Relaxed crystal structures

SmCl2F (C2/c), relaxed in r2SCAN:
{"group": "C2/c", "cell": {"a": 9, "b": 5.939, "c": 6.95, "beta": 109.51}, "sites": [["Sm", "4e", 0, 0.2333, 0.25], ["Cl", "8f", 0.1896, 0.4694, 0.6088], ["F", "4a", 0, 0, 0]]}

Be5Cl4F6 (P-4), relaxed in r2SCAN:
{"group": "P-4", "cell": {"a": 6.96, "c": 6.267}, "sites": [["Be", "1b", 0, 0, 0.5], ["Be", "4h", 0.2865, 0.9894, 0.1647], ["Cl", "4h", 0.2024, 0.2642, 0.0812], ["F", "4h", 0.1673, 0.9273, 0.3578], ["F", "2g", 0, 0.5, 0.7724]]}

Be4Cl3F5 (P1), relaxed in r2SCAN:
{"group": "P1", "cell": {"a": 4.791, "b": 5.606, "c": 7.086, "alpha": 92.34, "beta": 90.97, "gamma": 91.56}, "sites": [["Be", "1a", 0, 0.2012, 0.886], ["Be", "1a", 0.4983, 0.7528, 0.3721], ["Be", "1a", -0.0025, 0.6686, 0.603], ["Be", "1a", 0.5013, 0.3203, 0.1069], ["Cl", "1a", -0.0189, 0.8327, 0.8672], ["Cl", "1a", 0.3564, 0.0807, 0.2987], ["Cl", "1a", 0.8633, 0.3216, 0.6348], ["F", "1a", 0.483, 0.5719, 0.2024], ["F", "1a", 0.2983, 0.2954, 0.934], ["F", "1a", 0.8032, 0.2769, 0.0467], ["F", "1a", 0.2967, 0.6748, 0.5289], ["F", "1a", 0.798, 0.7727, 0.4569]]}

BeClF (I-4), relaxed in r2SCAN:
{"group": "I-4", "cell": {"a": 8.669, "c": 5.668}, "sites": [["Be", "8g", 0.1595, 0.1696, 0.055], ["Cl", "8g", 0.2493, 0.1435, 0.389], ["F", "8g", 0.1915, 0.0174, 0.9232]]}

Be4Cl3F5 (P1), relaxed in r2SCAN:
{"group": "P1", "cell": {"a": 5.419, "b": 5.17, "c": 6.95, "alpha": 94.52, "beta": 90.83, "gamma": 89.72}, "sites": [["Be", "1a", 0.3, 0.3, 0], ["Be", "1a", 0.1759, 0.7406, 0.2509], ["Be", "1a", 0.5914, 0.6959, 0.5084], ["Be", "1a", 0.7018, 0.2185, 0.7363], ["Cl", "1a", 0.2377, 0.127, 0.2478], ["Cl", "1a", 0.8054, 0.6698, 0.2622], ["Cl", "1a", 0.0792, 0.1691, 0.772], ["F", "1a", 0.2627, 0.5916, 0.0614], ["F", "1a", 0.3218, 0.6661, 0.4304], ["F", "1a", 0.5647, 0.2444, 0.9298], ["F", "1a", 0.6223, 0.9642, 0.6195], ["F", "1a", 0.6522, 0.4677, 0.6317]]}
